Relaxed structures: amorphous SiO2/HfO2 with an oxide layer of 50% B and 50% Be

Each slab has the added oxide between SiO2 below and HfO2 above. Learned potentials melted, quenched and relaxed it. DFT then relaxed only its middle, for up to 12 steps.

A slab (B4Be4Hf24O106Si24), relaxed in r2SCAN:
162
Lattice="10.5 0 0 0 10.5 0 0 0 28" pbc="T T F"
O 6.974 1.133 5.118
O 1.548 0.157 5.343
O 4.211 0.313 5.299
O 9.504 0.503 5.308
O 8.792 3.213 5.308
Si 8.408 1.641 5.707
O 10.424 8.464 5.836
Si 5.689 0.572 5.969
Si 2.854 0.858 6.015
O 9.564 5.928 5.956
Si 0.152 10.073 6.002
O 3.076 2.492 6.09
O 7.142 5.053 6.235
Si 8.686 4.574 6.253
O 6.045 9.573 6.463
Si 9.586 7.378 6.733
O 8.088 7.968 6.833
O 4.683 4.481 6.852
O 5.433 1.809 7.006
Si 4.251 2.934 7.151
O 8.391 1.663 7.342
Si 5.97 5.375 7.299
O 5.741 6.997 7.378
Si 6.633 8.383 7.376
O 2.651 0.529 7.625
O 0.215 10.229 7.637
O 0.504 2.255 7.68
O 9.149 4.119 7.747
Si 9.465 2.589 8.144
O 2.219 6.679 8.208
Si 1.196 0.878 8.259
O 10.138 7.206 8.267
O 3.826 2.789 8.691
O 6.43 4.784 8.735
O 6.766 9.087 8.818
Be 3.561 6.825 8.898
Si 0.948 6.807 9.127
O 3.779 8.336 9.486
O 4.17 5.672 9.642
O 9.206 2.174 9.659
O 5.458 0.712 9.91
O 1.047 0.948 9.885
Si 4.622 2.143 9.998
Si 5.527 4.982 10.086
O 0.77 5.525 10.135
O 1.209 8.101 10.233
Si 6.421 9.884 10.197
Si 2.666 8.664 10.509
O 5.436 3.419 10.616
Si 10.35 1.76 10.711
O 7.759 10.472 10.918
O 3.403 1.816 11.018
O 6.255 5.967 11.158
O 5.914 8.729 11.225
O 0.224 3.191 11.33
Si 0.909 4.638 11.481
O 9.762 0.79 11.843
O 2.418 4.176 11.933
B 8.545 0.156 12.009
Si 6.07 7.318 12.045
O 3.033 9.228 11.964
Si 2.988 2.689 12.3
O 0.177 5.483 12.676
O 4.603 7.222 12.811
O 1.844 1.804 13.075
O 1.985 7.242 13.063
O 7.23 7.336 13.116
O 4.344 2.804 13.181
Si 3.325 8.101 13.162
O 8.269 10.264 13.298
Si 0.529 6.78 13.588
O 9.918 7.954 13.617
Be 8.364 7.749 13.937
B 1.881 0.786 13.97
O 0.818 0.017 14.341
O 3.083 0.514 14.596
Si 4.581 3.561 14.568
O 6.049 4.305 14.58
O 3.305 4.553 14.729
O 3.482 8.688 14.681
Hf 9.489 10.024 14.826
O 0.803 6.286 15.122
B 3.321 9.88 15.31
O 9.17 1.663 15.405
O 0.604 3.218 15.353
O 8.31 8.339 15.431
O 4.688 2.526 15.805
Hf 1.727 4.782 15.848
O 8.227 5.484 15.766
B 10.086 2.548 15.902
Si 6.934 4.54 15.895
O 3.524 10.031 16.676
O 7.153 3.233 16.9
O 6.025 5.373 17.011
Hf 8.178 7.11 17.012
O 9.442 10.277 16.951
O 6.437 0.467 17.228
O 3.249 5.011 17.238
Hf 4.541 1.29 17.299
O 9.909 2.743 17.313
O 10.104 7.674 17.444
O 6.247 7.944 17.356
Hf 8.222 1.395 17.494
O 2.677 7.537 17.514
O 2.698 2.173 17.646
Hf 4.537 6.658 17.741
O 0.802 5.34 17.953
Be 1.024 7.035 17.965
Be 1.502 1.582 18.416
O 1.237 0.078 18.64
O 8.276 5.352 18.574
Hf 2.867 9.235 18.683
Hf 9.899 9.305 18.705
Hf 3.125 3.848 18.785
Hf 6.547 4.216 18.755
Hf 9.891 4.159 18.787
Hf 6.41 9.453 18.754
O 4.88 2.744 18.948
O 4.54 10.478 18.947
O 8.196 0.109 19.073
O 8.146 8.1 19.102
O 8.139 2.804 19.221
O 4.763 5.288 19.209
O 1.141 2.858 19.307
O 1.13 8.029 19.299
O 4.606 8.01 19.264
O 2.92 3.956 20.883
O 6.432 3.953 20.886
O 9.928 3.955 20.886
O 2.924 9.203 20.878
O 6.432 9.203 20.88
O 9.927 9.204 20.879
O 2.922 1.427 21.078
O 6.428 1.426 21.076
O 9.925 1.427 21.081
O 2.926 6.675 21.079
O 6.424 6.674 21.075
O 9.924 6.674 21.079
Hf 1.174 2.542 21.37
Hf 4.675 2.54 21.363
Hf 8.177 2.544 21.368
Hf 1.174 7.79 21.361
Hf 4.676 7.79 21.363
Hf 8.175 7.792 21.361
Hf 2.923 5.204 22.47
Hf 6.425 5.206 22.469
Hf 9.924 5.205 22.472
Hf 2.924 10.451 22.465
Hf 6.427 10.455 22.465
Hf 9.925 10.452 22.466
O 1.177 3.908 22.846
O 4.672 3.909 22.834
O 8.18 3.909 22.845
O 1.177 9.155 22.835
O 4.676 9.158 22.834
O 8.178 9.158 22.837
O 1.174 1.097 22.896
O 4.676 1.099 22.888
O 8.174 1.101 22.895
O 1.173 6.351 22.893
O 4.676 6.352 22.896
O 8.171 6.353 22.893

A slab (B4Be4Hf24O106Si24), relaxed in r2SCAN:
162
Lattice="10.5 0 0 0 10.5 0 0 0 28" pbc="T T F"
O 2.867 2.865 5.321
O 5.545 3.432 5.287
O 0.218 3.483 5.283
O 0.972 0.906 5.419
O 7.656 1.917 5.356
O 0.403 8.743 5.476
O 8.999 10.304 5.476
O 10.279 6.094 5.593
O 8.203 4.44 5.692
Si 1.363 2.436 5.81
Si 7.058 3.302 5.904
Si 9.795 4.607 6.043
O 2.228 7.192 6.006
Si 0.024 10.211 5.997
Si 7.805 0.562 6.221
Si 4.264 2.882 6.167
Si 0.621 7.326 6.216
O 6.435 10.212 6.217
O 4.045 9.175 6.466
O 4.459 1.349 6.696
Si 3.308 7.849 7.014
Si 5.028 10.358 6.999
O 4.31 6.599 7.304
O 1.403 2.57 7.431
O 4.238 3.925 7.424
O 6.815 3.069 7.475
O 0.079 10.281 7.635
O 10.083 4.404 7.655
O 8.265 0.832 7.766
O 2.075 5.135 7.836
O 0.199 7.421 7.801
Si 3.682 5.298 8.058
Si 1.043 3.939 8.231
O 2.537 8.238 8.403
O 5.268 10.115 8.578
Si 9.358 0.05 8.687
Si 1.172 7.664 9.029
Si 7.111 3.193 9.088
O 8.458 9.226 9.052
O 6.534 4.676 9.464
O 6.414 1.844 9.591
O 3.799 5.565 9.692
O 1.166 3.526 9.757
Si 5.695 0.456 9.925
O 10.034 0.655 10.037
O 8.522 3.121 9.966
O 1.382 6.445 10.045
O 0.446 8.738 10.001
O 2.183 0.293 10.206
O 6.819 7.278 10.172
Si 7.646 8.696 10.385
Si 0.746 10.246 10.62
Si 6.929 5.736 10.663
O 4.503 1.073 10.823
O 6.576 9.885 10.757
Si 2.744 6.044 10.867
O 8.497 5.434 11.076
Si 1.367 3.526 11.347
Si 8.816 3.865 11.415
Si 3.058 0.904 11.453
O 8.73 8.479 11.511
Be 10.21 8.294 11.556
O 2.289 4.78 11.781
O 3.131 7.3 11.823
O 2.186 2.225 11.887
O 10.345 3.562 11.935
O 6.006 5.285 11.946
O 0.764 9.71 12.126
O 7.777 3.502 12.629
O 0.275 7.397 12.689
O 3.219 10.379 12.688
Hf 2.436 8.654 13.121
Si 6.409 4.269 13.195
O 5.336 3.094 13.621
O 10.346 1.07 13.91
Si 10.169 8.11 14.004
O 9.227 9.402 14.005
B 9.328 0.25 14.292
O 6.54 5.175 14.505
O 1.131 8.58 14.673
Hf 0.665 2.568 14.905
O 0.035 4.366 14.9
O 2.632 2.396 15
O 3.744 8.536 14.963
O 4.735 0.253 15.135
O 8.362 0.753 15.108
O 9.63 7.07 15.129
Hf 4.598 2.19 15.201
B 4.595 9.476 15.521
Be 10.012 5.584 15.576
Be 6.216 5.856 15.77
Be 0.932 7.843 16.016
O 1.858 6.72 16.518
O 6.555 2.081 16.566
O 10.282 2.053 16.682
O 7.295 6.375 16.733
O 5.219 9.001 16.695
O 4.883 6.006 16.762
O 0.079 8.808 16.924
Hf 8.313 0.978 17.024
O 9.92 5.841 17.13
Hf 3.598 7.567 17.145
O 4.121 2.862 17.171
O 7.905 9.5 17.19
Hf 8.781 7.623 17.3
O 2.853 9.565 17.587
B 3.458 3.732 18.017
O 2.111 3.983 18.051
B 3.171 0.186 18.32
Hf 5.882 2.534 18.411
Hf 0.563 2.354 18.529
Hf 0.832 5.816 18.459
Hf 6.161 5.991 18.454
Hf 6.246 9.379 18.488
O 6.932 4.152 18.558
Hf 0.996 9.195 18.615
O 6.986 0.8 18.709
O 2.027 0.853 18.684
O 4.418 0.467 18.821
O 2.082 7.503 18.819
O 9.827 0.727 18.872
O 4.742 7.647 18.899
O 7.327 7.66 18.856
O 10.187 4.085 19.024
O 4.339 4.203 18.977
O 10.001 7.606 19.014
O 0.533 2.388 20.621
O 5.782 2.387 20.619
O 0.535 5.888 20.622
O 5.785 5.889 20.622
O 0.534 9.387 20.621
O 5.784 9.387 20.622
O 3.255 2.386 20.816
O 8.506 2.385 20.815
O 3.255 5.884 20.817
O 8.506 5.884 20.817
O 3.256 9.383 20.817
O 8.505 9.385 20.817
Hf 4.369 0.635 21.104
Hf 9.619 0.635 21.104
Hf 4.369 4.134 21.105
Hf 9.621 4.134 21.105
Hf 4.37 7.634 21.106
Hf 9.62 7.636 21.105
Hf 1.783 2.383 22.205
Hf 7.033 2.383 22.205
Hf 1.784 5.883 22.207
Hf 7.034 5.883 22.206
Hf 1.784 9.382 22.206
Hf 7.034 9.383 22.205
O 0.488 0.637 22.578
O 2.929 0.633 22.627
O 5.737 0.638 22.578
O 8.179 0.633 22.628
O 0.487 4.137 22.579
O 2.93 4.133 22.63
O 5.738 4.137 22.577
O 8.18 4.133 22.629
O 0.487 7.638 22.581
O 2.928 7.631 22.629
O 5.737 7.637 22.58
O 8.178 7.633 22.629

A slab (B4Be4Hf24O106Si24), relaxed in r2SCAN:
162
Lattice="10.5 0 0 0 10.5 0 0 0 28" pbc="T T F"
O 1.528 5.65 5.201
O 10.086 7.745 5.301
O 4.692 8.739 5.342
O 2.846 0.21 5.45
O 2.357 2.89 5.403
O 7.409 8.107 5.389
O 0.362 1.265 5.476
O 3.949 4.829 5.826
O 2.122 8.178 5.821
Si 0.961 7.053 5.883
O 8.904 10.155 5.87
Si 1.901 1.433 5.964
Si 2.369 4.428 5.956
Si 8.849 8.543 6.022
Si 3.306 9.261 6.048
O 8.444 2.309 6.102
O 6.804 4.389 6.115
Si 5.981 8.136 6.152
Si 9.491 1.085 6.322
Si 5.364 5.053 6.596
O 5.612 6.641 6.636
Si 8.04 3.655 6.925
O 9.398 4.539 7.177
O 1.598 4.3 7.412
O 0.579 6.617 7.4
O 6.166 9.104 7.46
O 1.927 1.31 7.597
O 8.875 8.168 7.596
O 3.611 9.394 7.648
O 9.86 1.13 7.909
Si 0.256 5.11 7.915
O 5.057 4.369 8.027
O 7.438 3.297 8.402
Si 4.966 9.235 8.539
Si 0.757 1.27 8.714
Si 6.076 3.793 9.127
Si 8.839 8.278 9.179
O 4.897 7.856 9.396
O 0.101 5.219 9.519
O 5.109 10.411 9.642
O 1.111 10.463 9.644
O 0.695 2.508 9.711
O 7.992 7.06 9.84
O 10.36 8.222 9.75
O 8.163 9.635 9.762
O 5.334 2.621 9.938
O 6.273 5 10.174
O 2.497 8.238 10.23
Si 1.104 9.019 10.363
Si 3.978 7.821 10.731
O 2.906 3.071 10.975
Si 1.341 2.756 11.181
Si 0.108 5.431 11.151
Si 4.438 2.72 11.287
Si 5.187 10.399 11.284
O 4.167 6.342 11.362
Si 8.124 9.798 11.388
Si 5.494 5.402 11.54
Si 8.008 6.827 11.466
O 9.099 5.682 11.724
O 0.989 6.643 11.676
O 4.466 9.009 11.748
O 9.331 0.281 11.788
O 0.585 4.02 11.803
O 6.711 10.422 11.8
O 4.5 1.229 11.914
O 1.175 1.44 12.101
O 8.348 8.319 12.061
O 0.927 9.26 12.058
O 5.037 3.964 12.186
O 6.63 6.355 12.213
Si 0.235 0.225 12.582
Be 1.164 7.622 12.78
O 0.008 0.353 14.155
O 1.64 7.346 14.163
O 8.4 1.476 14.419
B 9.702 1.357 14.74
O 5.35 5.607 14.663
O 4.703 0.724 14.909
B 5.814 6.755 14.902
Be 4.793 2.189 15.076
O 6.274 7.878 15.238
O 3.73 3.316 15.294
B 0.957 7.311 15.297
Be 7.469 2.016 15.445
O 10.162 7.709 15.426
O 6.153 2.941 15.501
Be 4.983 4.326 15.494
O 10.297 2.193 15.653
O 3.401 9.368 15.698
B 4.434 10.232 15.74
O 1.593 6.95 16.555
O 5.258 10.07 16.933
O 7.918 1.845 16.99
O 1.083 4.329 17.113
O 4.862 4.643 17.109
O 8.086 7.067 17.125
O 8.165 9.624 17.119
Hf 2.928 3.339 17.16
Hf 9.725 8.336 17.231
Hf 9.877 3.119 17.332
O 8.194 4.31 17.275
O 4.63 7.426 17.311
Hf 2.808 8.378 17.305
O 1.008 9.456 17.278
Hf 6.489 8.288 17.366
O 1.869 1.797 17.727
Hf 6.389 3.124 17.661
O 4.503 2.133 17.752
Hf 8.178 0.47 18.634
Hf 1.183 5.687 18.645
Hf 1.048 0.332 18.698
Hf 4.873 0.453 18.734
O 9.892 1.619 18.674
Hf 8.209 5.762 18.68
Hf 4.65 5.921 18.711
O 10.06 6.896 18.652
O 2.782 6.944 18.906
O 6.445 6.917 18.945
O 2.975 4.378 19.032
O 3.023 9.858 18.985
O 6.538 1.649 19.086
O 6.438 9.596 19.123
O 6.42 4.436 19.197
O 9.969 4.397 19.169
O 9.811 9.63 19.172
O 1.185 0.298 20.806
O 4.686 0.297 20.808
O 8.188 0.299 20.808
O 1.188 5.546 20.806
O 4.687 5.547 20.803
O 8.187 5.549 20.805
O 1.191 3.021 21.002
O 4.689 3.02 21.003
O 8.189 3.022 21.001
O 1.193 8.272 21.004
O 4.689 8.27 21.003
O 8.189 8.272 21.002
Hf 2.94 4.135 21.29
Hf 6.439 4.136 21.289
Hf 9.94 4.135 21.288
Hf 2.942 9.385 21.293
Hf 6.439 9.386 21.292
Hf 9.941 9.385 21.291
Hf 1.19 1.549 22.391
Hf 4.689 1.55 22.392
Hf 8.19 1.55 22.391
Hf 1.19 6.799 22.39
Hf 4.689 6.798 22.39
Hf 8.188 6.8 22.39
O 2.937 0.257 22.763
O 6.439 0.257 22.763
O 9.94 0.253 22.763
O 2.94 2.698 22.82
O 6.44 2.697 22.817
O 9.939 2.695 22.813
O 2.941 5.507 22.76
O 6.437 5.506 22.76
O 9.938 5.504 22.76
O 2.94 7.947 22.822
O 6.439 7.947 22.818
O 9.94 7.944 22.814

A slab (B4Be4Hf24O106Si24), relaxed in r2SCAN:
162
Lattice="10.5 0 0 0 10.5 0 0 0 28" pbc="T T F"
O 2.196 9.582 5.235
O 3.457 1.497 5.374
O 4.907 9.695 5.393
O 2.229 6.995 5.52
O 3.56 4.339 5.617
O 10.252 8.343 5.75
Si 3.481 10.419 5.805
Si 1.383 8.343 5.953
O 7.583 8.795 6.005
Si 3.714 2.834 6.304
Si 2.72 5.62 6.283
O 10.402 2.577 6.515
Si 6.082 9.27 6.47
O 9.355 0.16 6.59
O 1.267 4.969 6.604
Si 9.071 9.065 6.661
O 5.261 2.635 6.824
O 6.335 0.138 7.285
Si 0.986 3.529 7.278
O 5.471 8.047 7.333
Si 9.438 1.567 7.371
O 2.467 2.821 7.401
O 3.37 10.364 7.445
O 7.912 2.169 7.523
O 3.667 6.087 7.53
Si 6.341 1.71 7.64
O 1.453 8.596 7.559
O 9.073 8.654 8.249
Si 4.519 7.212 8.342
Si 2.511 9.425 8.463
O 0.241 3.894 8.652
O 10.253 1.353 8.764
O 9.43 6.233 8.99
O 3.45 8.221 9.053
O 5.883 1.778 9.227
O 5.429 6.257 9.282
Si 9.165 7.733 9.544
O 1.796 10.303 9.576
Si 10.225 4.996 9.71
Si 0.602 0.817 10.014
O 6.385 9.885 10.237
O 7.773 7.938 10.347
O 10.412 8.027 10.55
Si 6.456 1.016 10.551
O 1.387 2.163 10.624
O 0.913 5.636 10.658
Si 5.373 5.617 10.74
O 7.953 1.409 10.835
O 9.194 4.307 10.763
B 7.19 9.037 10.944
O 4.134 4.53 10.975
O 10.242 0.219 11.185
O 6.684 4.829 11.179
Si 0.861 7.084 11.457
O 2.395 7.666 11.505
O 5.008 6.896 11.677
Be 8.936 0.718 11.761
O 5.574 1.328 11.935
Si 8.149 4.84 11.863
B 3.377 4.439 12.077
Si 1.461 2.327 12.196
O 7.426 9.358 12.253
Si 3.581 7.069 12.383
O 2.879 3.214 12.569
O 8.401 6.187 12.634
O 0.226 3.074 12.94
O 3.094 5.531 12.867
O 1.843 0.993 12.99
O 0.434 6.97 13.011
O 8.165 3.714 13.128
O 8.904 1.112 13.263
B 5.707 1.219 13.277
B 7.908 8.806 13.442
Be 9.372 7.01 13.48
Si 9.315 2.575 13.602
O 9.233 8.638 13.627
O 3.835 7.716 13.812
O 5.402 0.119 14.055
O 6.002 2.291 14.142
Be 3.103 2.922 14.185
O 6.953 8.395 14.348
O 5.322 4.985 14.354
Si 1.989 0.659 14.565
O 2.05 9.596 14.713
Hf 6.888 4.07 14.878
Hf 5.121 8.74 14.917
O 3.32 1.58 14.997
Hf 0.675 8.109 14.973
O 2.529 3.908 15.097
O 9.16 2.841 15.238
Hf 3.557 5.696 15.208
O 9.457 6.756 15.176
O 0.804 1.439 15.358
O 1.936 6.761 15.522
Hf 5.568 1.283 16.031
O 4.893 7.127 16.177
Si 10.214 2.177 16.346
O 7.569 5.412 16.357
Si 8.62 6.69 16.538
O 4.511 9.904 16.455
O 6.551 3.098 16.573
O 0.148 8.974 16.623
O 7.05 0.322 16.838
O 3.933 4.53 16.878
Hf 2.657 2.806 17.031
O 0.558 3.443 16.968
O 7.472 7.816 17.059
Be 6.05 7.019 17.179
O 9.743 1.138 17.453
O 4.347 1.702 17.577
O 1.999 0.927 17.782
O 9.596 6.309 17.752
Hf 0.4 10.077 18.204
Hf 7.12 4.428 18.284
Hf 7.36 9.557 18.252
Hf 3.7 10.298 18.308
Hf 0.421 4.981 18.418
O 5.842 6.135 18.385
O 2.042 6.174 18.426
Hf 3.872 5.444 18.598
O 2.292 3.687 18.825
O 9.021 3.876 18.848
O 2.167 9.1 18.807
O 5.506 9.112 18.828
O 9.173 9.128 18.892
O 5.483 3.693 18.976
O 0.35 4.918 20.501
O 3.849 4.916 20.502
O 7.351 4.918 20.501
O 0.35 10.166 20.483
O 3.846 10.165 20.483
O 7.348 10.165 20.485
O 0.351 2.395 20.692
O 3.854 2.392 20.691
O 7.353 2.394 20.693
O 0.35 7.639 20.684
O 3.851 7.64 20.686
O 7.351 7.639 20.685
Hf 2.103 3.509 20.987
Hf 5.602 3.508 20.988
Hf 9.101 3.51 20.987
Hf 2.101 8.757 20.968
Hf 5.601 8.757 20.967
Hf 9.101 8.755 20.968
Hf 0.352 0.92 22.071
Hf 3.852 0.918 22.071
Hf 7.353 0.92 22.072
Hf 0.35 6.176 22.081
Hf 3.85 6.177 22.081
Hf 7.35 6.176 22.082
O 2.102 10.131 22.436
O 5.599 10.131 22.434
O 9.104 10.129 22.436
O 2.102 2.07 22.507
O 5.604 2.069 22.51
O 9.102 2.068 22.509
O 2.099 4.884 22.456
O 5.601 4.885 22.456
O 9.099 4.884 22.457
O 2.1 7.326 22.501
O 5.601 7.326 22.503
O 9.1 7.325 22.503

A slab (B4Be4Hf24O106Si24), relaxed in r2SCAN:
162
Lattice="10.5 0 0 0 10.5 0 0 0 28" pbc="T T F"
O 2.8 1.732 5.091
O 3.78 4.45 5.184
O 2.109 9.531 5.323
O 5.702 6.305 5.439
O 2.849 6.98 5.516
Si 4.111 5.93 5.835
Si 3.501 2.99 5.873
O 8.087 7.658 5.909
Si 2.239 0.499 6.022
O 0.204 7.961 6.221
Si 1.842 8.138 6.165
O 8.111 5.045 6.312
Si 7.133 6.383 6.311
O 0.777 1.049 6.448
O 4.866 2.257 6.363
O 9.102 10.183 6.427
O 8.94 2.442 6.736
Si 9.228 8.556 6.679
Si 9.775 1.052 7.036
O 2.535 3.349 7.138
O 3.264 0.193 7.303
Si 8.142 3.76 7.337
O 4.159 5.885 7.459
O 6.579 3.515 7.615
O 2.259 8.384 7.734
Si 5.511 2.351 7.838
O 6.653 6.576 7.853
O 4.837 8.443 7.867
Si 3.508 9.333 8.197
Si 5.133 6.892 8.302
O 8.918 8.432 8.269
O 6.283 1.079 8.483
O 9.939 0.973 8.656
Si 2.794 3.078 8.707
O 8.663 4.085 8.848
O 4.367 2.756 8.906
O 1.974 1.719 9.006
O 6.695 9.36 9.639
O 4.129 10.057 9.553
Si 5.683 0.119 9.729
Si 0.693 1.074 9.7
Si 8.157 8.706 9.662
O 2.336 4.128 9.856
O 4.915 6.578 9.854
O 6.366 4.327 10.231
Si 7.955 3.932 10.297
O 1.042 10.126 10.348
O 8.02 7.288 10.406
O 9.078 9.605 10.608
O 8.235 2.509 10.93
Si 5.423 5.453 10.905
O 0.401 2.056 10.954
O 0.511 7.707 11.116
O 5.746 0.879 11.163
O 8.638 5 11.345
Si 0.012 9.248 11.269
Si 2.562 4.542 11.411
Be 9.556 2.366 11.58
O 4.128 4.851 11.62
Si 7.918 6.397 11.71
O 1.602 5.743 11.751
O 6.333 6.169 12.035
B 0.934 6.881 12.14
Be 1.06 2.118 12.491
O 2.339 3.367 12.596
Si 5.786 1.069 12.781
O 10.247 9.552 12.823
O 1.796 0.886 12.953
O 10.059 2.619 13.045
O 8.521 6.966 13.097
O 4.528 1.994 13.256
O 7.084 1.845 13.396
O 0.731 7.151 13.436
O 5.872 10.094 13.451
Si 3.45 3.02 13.873
B 1.906 0.043 13.95
O 3.069 9.755 14.14
Hf 8.54 2.792 14.211
O 8.039 4.662 14.447
O 4.154 4.389 14.459
Si 8.098 6.26 14.535
Hf 10.379 8.613 14.546
O 6.583 6.864 14.787
Hf 6.455 8.979 14.926
O 0.988 10.284 14.974
O 2.564 2.384 15.077
O 8.432 9.116 15.276
O 4.428 7.928 15.38
Si 3.066 8.841 15.476
Hf 4.773 5.886 15.611
O 9.162 6.841 15.58
O 1.841 7.777 15.644
O 9.245 2.009 15.855
Be 8.801 8.03 16.622
O 6.059 9.863 16.556
Hf 2.486 1.436 16.788
O 6.134 5.462 16.926
O 3.075 9.762 16.852
O 4.437 1.581 16.961
B 9.803 1.776 17.04
O 0.092 5.239 17.045
O 3.25 5.738 17.042
O 10.267 8.383 17.181
O 0.25 0.844 17.314
Hf 1.371 6.704 17.317
O 7.722 8.01 17.818
B 5.343 2.031 17.885
O 6.656 1.508 18.01
O 2.095 2.967 17.973
O 9.284 2.55 18.143
Hf 6.62 9.746 18.402
Be 8.061 1.605 18.533
Hf 6.679 6.387 18.547
O 5.278 8.096 18.628
Hf 0.144 9.707 18.636
O 4.953 3.074 18.65
Hf 3.437 4.342 18.7
Hf 10.192 4.354 18.685
O 1.735 8.095 18.744
Hf 3.522 9.136 18.817
O 8.594 0.16 19.029
O 8.567 5.467 19.127
O 1.836 0.12 19.161
O 4.919 0.072 19.221
O 1.52 5.373 19.165
O 4.971 5.622 19.291
O 3.342 4.195 20.828
O 6.842 4.194 20.83
O 10.342 4.196 20.831
O 3.343 9.443 20.829
O 6.842 9.444 20.829
O 10.341 9.445 20.828
O 3.342 1.471 21.024
O 6.843 1.472 21.026
O 10.342 1.472 21.025
O 3.342 6.722 21.026
O 6.844 6.721 21.026
O 10.343 6.723 21.022
Hf 1.591 0.359 21.311
Hf 5.092 0.358 21.313
Hf 8.591 0.36 21.313
Hf 1.592 5.609 21.314
Hf 5.092 5.609 21.314
Hf 8.593 5.609 21.313
Hf 3.342 2.945 22.412
Hf 6.842 2.946 22.414
Hf 10.343 2.945 22.414
Hf 3.343 8.195 22.413
Hf 6.844 8.194 22.413
Hf 10.343 8.194 22.411
O 1.591 1.798 22.836
O 5.092 1.799 22.837
O 8.593 1.8 22.838
O 1.595 4.239 22.786
O 5.088 4.239 22.787
O 8.589 4.241 22.788
O 1.591 7.048 22.838
O 5.093 7.049 22.838
O 8.595 7.048 22.838
O 1.59 9.489 22.784
O 5.092 9.489 22.786
O 8.591 9.489 22.786

A slab (B4Be4Hf24O106Si24), relaxed in r2SCAN:
162
Lattice="10.5 0 0 0 10.5 0 0 0 29" pbc="T T F"
O 2.996 5.014 5.487
O 5.246 6.572 5.828
O 5.366 3.873 5.888
Si 4.455 5.193 6.19
O 7.318 8.254 6.423
O 0.257 4.085 6.452
O 7.016 1.911 6.627
Si 1.819 4.564 6.555
O 10.146 8.079 6.777
Si 5.887 7.631 6.913
O 3.101 0.407 7.009
Si 5.922 2.995 7.148
O 2.465 3.141 7.076
O 1.563 6.036 7.219
O 4.772 8.794 7.166
Si 8.675 8.676 7.261
O 8.685 10.321 7.309
O 2.119 8.527 7.595
Si 8.118 1.306 7.661
Si 0.922 7.451 7.658
Si 3.418 9.474 7.742
Si 3.167 1.871 7.756
O 9.255 2.443 7.772
O 4.248 5.209 7.848
O 4.739 2.2 7.905
Si 10.026 3.853 7.905
O 6.521 4.073 8.239
O 9.201 5.213 8.306
O 6.17 6.789 8.286
O 8.483 7.932 8.686
Si 5.619 5.339 8.759
O 7.323 1.287 9.076
O 0.644 3.569 9.059
O 2.486 1.594 9.212
Si 9.276 6.598 9.205
O 0.328 7.123 9.151
O 3.622 9.763 9.344
Si 3.544 0.653 10.149
O 5.236 5.208 10.302
O 5.056 1.178 10.459
Si 6.611 1.628 10.478
Si 0.328 3.279 10.668
O 8.641 6.482 10.677
O 9.496 2.354 10.915
O 6.722 3.173 10.908
O 1.592 2.584 11.416
O 0.234 4.678 11.464
O 2.906 0.361 11.593
O 7.477 0.819 11.639
Si 5.89 4.392 11.556
O 0.244 0.442 11.81
Si 7.911 6.656 12.077
Si 1.653 1.172 12.167
Si 9.176 1.268 12.193
O 6.815 5.5 12.26
O 7.082 8.105 12.408
O 0.936 6.791 12.619
Be 7.505 9.907 12.562
O 4.916 3.804 12.667
O 2.609 4.79 12.798
Si 1.044 5.197 12.793
Be 10.418 9.728 12.801
O 8.961 10.136 12.863
O 8.893 6.44 13.331
O 9.222 2.23 13.521
O 0.929 8.956 13.481
B 1.321 7.689 13.589
O 1.62 1.224 13.747
Si 3.778 4.225 13.759
O 6.62 9.865 13.927
Si 6.361 8.161 13.997
O 0.449 4.543 14.161
O 4.838 7.91 14.224
B 8.126 6.09 14.447
O 3.376 2.885 14.556
O 2.08 7.229 14.625
O 4.274 5.259 14.87
O 7.228 7.07 14.855
O 8.229 4.87 14.989
Si 2.373 1.751 15.062
Hf 9.632 3.476 15.102
Si 6.974 0.075 15.412
O 8.59 0.275 15.443
O 3.31 0.572 15.694
Hf 3.678 6.963 15.658
O 6.268 1.431 15.881
O 1.179 2.23 16.061
B 2.942 9.826 16.144
O 1.618 9.489 16.219
O 6.689 9.258 16.278
B 9.107 0.872 16.543
O 3.865 8.926 16.629
O 8.962 2.199 16.774
O 9.817 4.405 17.121
O 2.304 6.509 17.309
O 9.656 0.058 17.523
O 4.201 3.411 17.52
O 4.85 6.797 17.544
Be 1.428 2.116 17.608
Hf 5.701 2.161 17.683
O 10.229 7.38 17.822
Hf 5.854 8.612 17.919
Hf 0.72 9.204 17.906
O 5.125 0.206 18.078
Hf 0.733 5.462 18.071
O 6.788 4.114 18.192
O 1.874 0.779 18.322
O 1.533 3.483 18.342
Be 5.981 5.556 18.396
O 7.033 6.753 18.515
Hf 8.684 3.501 18.641
O 7.342 1.748 18.852
O 7.496 9.143 19.026
Hf 3.352 7.037 19.08
O 2.225 8.796 19.123
Hf 3.502 0.071 19.228
Hf 3.318 3.802 19.224
Hf 8.725 7.372 19.219
Hf 8.618 0.318 19.322
O 9.638 5.4 19.537
O 9.781 2.005 19.648
O 4.721 5.392 19.602
O 2.075 5.564 19.643
O 4.656 8.749 19.65
O 4.339 1.997 19.686
O 9.948 9.11 19.712
O 3.418 0.21 21.337
O 8.669 0.21 21.326
O 3.419 3.689 21.335
O 8.669 3.688 21.327
O 3.431 7.199 21.331
O 8.682 7.199 21.322
O 0.699 0.201 21.532
O 5.947 0.201 21.531
O 0.699 3.694 21.533
O 5.948 3.694 21.531
O 0.709 7.197 21.523
O 5.958 7.198 21.519
Hf 4.83 1.948 21.822
Hf 10.082 1.947 21.816
Hf 4.843 5.447 21.813
Hf 10.095 5.445 21.809
Hf 4.842 8.948 21.815
Hf 10.095 8.948 21.807
Hf 2.172 0.198 22.923
Hf 7.425 0.199 22.915
Hf 2.174 3.694 22.922
Hf 7.426 3.694 22.915
Hf 2.18 7.196 22.916
Hf 7.432 7.197 22.907
O 1.025 1.947 23.345
O 3.468 1.95 23.304
O 6.277 1.949 23.344
O 8.719 1.949 23.295
O 3.477 5.446 23.286
O 8.727 5.446 23.277
O 1.036 5.45 23.34
O 6.287 5.452 23.336
O 1.035 8.944 23.338
O 3.476 8.95 23.287
O 6.288 8.945 23.337
O 8.727 8.95 23.276
